Relaxed structures from a DFT study of these cases:
- Cl in place of one Mo atom in the top plane of the Mo(110) surface
- Cl in place of one Mo atom 2.1 Å below the Mo(110) surface
- Cl in place of one Mo atom 4.4 Å below the Mo(110) surface

They can include metastable forms, forms that only their symmetry keeps from distorting, and reference structures, such as a clean host or a free molecule. Many lattices were held, and may come from another functional. Learned potentials proposed many of the starting structures, and made any amorphous part.

A slab (1 Cl and 47 Mo atoms), relaxed in rev-vdW-DF2 with the first 16 atoms held:
48
Lattice="7.7127 0 0 -2.5709 7.2716 0 0 0 24.6" pbc="T T F"
Mo 0 0 5.5
Mo 2.571 0.909 5.5
Mo 5.142 1.818 5.5
Mo 0 2.727 5.5
Mo 2.571 3.636 5.5
Mo 5.142 4.545 5.5
Mo 0 5.454 5.5
Mo 2.571 6.363 5.5
Mo 3.856 0 7.727
Mo 6.427 0.909 7.727
Mo 1.286 1.818 7.727
Mo 3.856 2.727 7.727
Mo -1.286 3.636 7.727
Mo 1.286 4.545 7.727
Mo 3.856 5.454 7.727
Mo -1.286 6.363 7.727
Mo -0.003 2.729 9.947
Mo 2.566 0.912 9.95
Mo 5.143 1.818 9.968
Mo 2.573 3.639 9.955
Mo 5.138 4.547 9.955
Mo 0.001 5.453 9.968
Mo 2.57 6.364 9.961
Mo 5.14 7.269 9.955
Mo 6.429 0.914 12.184
Mo 1.293 1.813 12.176
Mo 3.856 2.732 12.177
Mo 6.42 3.641 12.198
Mo 1.281 4.541 12.184
Mo 3.865 5.448 12.196
Mo -1.29 6.361 12.177
Mo 1.297 7.264 12.192
Mo 2.539 0.931 14.364
Mo 5.134 1.806 14.446
Mo -0.005 2.73 14.42
Mo 2.592 3.667 14.43
Mo 0.008 5.464 14.446
Mo 2.553 6.375 14.407
Mo 5.119 7.241 14.43
Mo 5.145 4.542 14.451
Mo 6.484 0.887 16.543
Mo 1.315 1.796 16.526
Mo 3.842 2.673 16.51
Mo -1.201 3.575 16.511
Mo 1.325 4.499 16.543
Mo -1.24 6.394 16.511
Mo 3.802 0.039 16.558
Cl 2.821 6.186 18.047

A slab (1 Cl and 47 Mo atoms), relaxed in rev-vdW-DF2 with the first 16 atoms held:
48
Lattice="7.7127 0 0 -2.5709 7.2716 0 0 0 24.6" pbc="T T F"
Mo 0 0 5.5
Mo 2.571 0.909 5.5
Mo 5.142 1.818 5.5
Mo 0 2.727 5.5
Mo 2.571 3.636 5.5
Mo 5.142 4.545 5.5
Mo 0 5.454 5.5
Mo 2.571 6.363 5.5
Mo 3.856 0 7.727
Mo 6.427 0.909 7.727
Mo 1.286 1.818 7.727
Mo 3.856 2.727 7.727
Mo -1.286 3.636 7.727
Mo 1.286 4.545 7.727
Mo 3.856 5.454 7.727
Mo -1.286 6.363 7.727
Mo 2.569 0.909 9.95
Mo 5.141 1.817 9.965
Mo 0.001 2.725 9.95
Mo 2.572 3.638 9.955
Mo 5.142 4.547 9.961
Mo 0 5.453 9.965
Mo 2.573 6.364 9.961
Mo 5.139 7.268 9.951
Mo 6.429 0.912 12.188
Mo 1.287 1.82 12.174
Mo 3.852 2.723 12.184
Mo 6.416 3.641 12.186
Mo 1.284 4.54 12.184
Mo 3.854 5.45 12.191
Mo -1.283 6.365 12.188
Mo 1.294 7.263 12.186
Mo 2.575 0.922 14.421
Mo 5.156 1.81 14.396
Mo 0.011 2.735 14.421
Mo 2.587 3.659 14.434
Mo 5.13 4.531 14.435
Mo -0.012 5.465 14.396
Mo 2.562 6.347 14.435
Mo 5.124 7.246 14.418
Mo 3.814 0.02 16.517
Mo 6.41 0.957 16.495
Mo -1.253 3.602 16.517
Mo -1.234 6.363 16.495
Mo 1.246 1.762 16.578
Mo 3.874 2.693 16.561
Mo 1.247 4.549 16.561
Cl 2.254 3.187 18.433

A slab (1 Cl and 47 Mo atoms), relaxed in rev-vdW-DF2 with the first 16 atoms held:
48
Lattice="7.7127 0 0 -2.5709 7.2716 0 0 0 24.6" pbc="T T F"
Mo 0 0 5.5
Mo 2.571 0.909 5.5
Mo 5.142 1.818 5.5
Mo 0 2.727 5.5
Mo 2.571 3.636 5.5
Mo 5.142 4.545 5.5
Mo 0 5.454 5.5
Mo 2.571 6.363 5.5
Mo 3.856 0 7.727
Mo 6.427 0.909 7.727
Mo 1.286 1.818 7.727
Mo 3.856 2.727 7.727
Mo -1.286 3.636 7.727
Mo 1.286 4.545 7.727
Mo 3.856 5.454 7.727
Mo -1.286 6.363 7.727
Mo 2.571 0.909 9.957
Mo 5.146 1.819 9.95
Mo 0.009 2.721 9.972
Mo 2.571 3.64 9.95
Mo 5.142 4.545 9.96
Mo 0 5.449 9.95
Mo 2.562 6.369 9.972
Mo 5.138 7.27 9.951
Mo 6.427 0.909 12.191
Mo 1.268 1.83 12.162
Mo 3.855 2.725 12.163
Mo 6.415 3.644 12.168
Mo 1.285 4.545 12.191
Mo 3.868 5.445 12.168
Mo -1.284 6.365 12.163
Mo 1.303 7.259 12.162
Mo 5.126 1.823 14.428
Mo -0.062 2.771 14.399
Mo 2.581 3.623 14.427
Mo 5.141 4.545 14.413
Mo -0.01 5.466 14.428
Mo 2.633 6.319 14.399
Mo -2.555 7.266 14.427
Cl 2.57 0.91 14.795
Mo 6.427 0.909 16.534
Mo 1.228 1.858 16.495
Mo 1.285 4.545 16.534
Mo 1.342 7.232 16.495
Mo 3.942 2.848 16.582
Mo 6.418 3.642 16.635
Mo 3.866 5.447 16.635
Mo -1.371 6.241 16.582

A slab (1 Cl and 47 Mo atoms), relaxed in rev-vdW-DF2 with the first 16 atoms held:
48
Lattice="7.7127 0 0 -2.5709 7.2716 0 0 0 24.6" pbc="T T F"
Mo 0 0 5.5
Mo 2.571 0.909 5.5
Mo 5.142 1.818 5.5
Mo 0 2.727 5.5
Mo 2.571 3.636 5.5
Mo 5.142 4.545 5.5
Mo 0 5.454 5.5
Mo 2.571 6.363 5.5
Mo 3.856 0 7.727
Mo 6.427 0.909 7.727
Mo 1.286 1.818 7.727
Mo 3.856 2.727 7.727
Mo -1.286 3.636 7.727
Mo 1.286 4.545 7.727
Mo 3.856 5.454 7.727
Mo -1.286 6.363 7.727
Mo 5.177 1.867 9.947
Mo 0.012 2.72 9.949
Mo 5.131 4.554 9.949
Mo -0.041 5.397 9.908
Mo -0.001 0.002 9.98
Mo 2.579 0.914 9.972
Mo 2.573 3.635 9.98
Mo 2.573 6.372 9.972
Cl 1.142 7.068 11.848
Mo 6.425 0.907 12.181
Mo 1.224 1.865 12.209
Mo 3.854 2.725 12.181
Mo 6.423 3.63 12.192
Mo 1.27 4.574 12.196
Mo 3.922 5.412 12.209
Mo -1.253 6.358 12.196
Mo 2.543 0.914 14.432
Mo 5.137 1.811 14.422
Mo -0.014 2.729 14.444
Mo 2.566 3.632 14.415
Mo 5.147 4.533 14.444
Mo 2.584 6.338 14.432
Mo 5.139 7.266 14.415
Mo -0.013 5.436 14.488
Mo 3.853 0 16.54
Mo 1.313 1.792 16.53
Mo 6.413 3.62 16.535
Mo 3.82 5.474 16.531
Mo 6.416 0.892 16.562
Mo 3.841 2.714 16.562
Mo 1.292 4.541 16.58
Mo -1.295 6.37 16.581
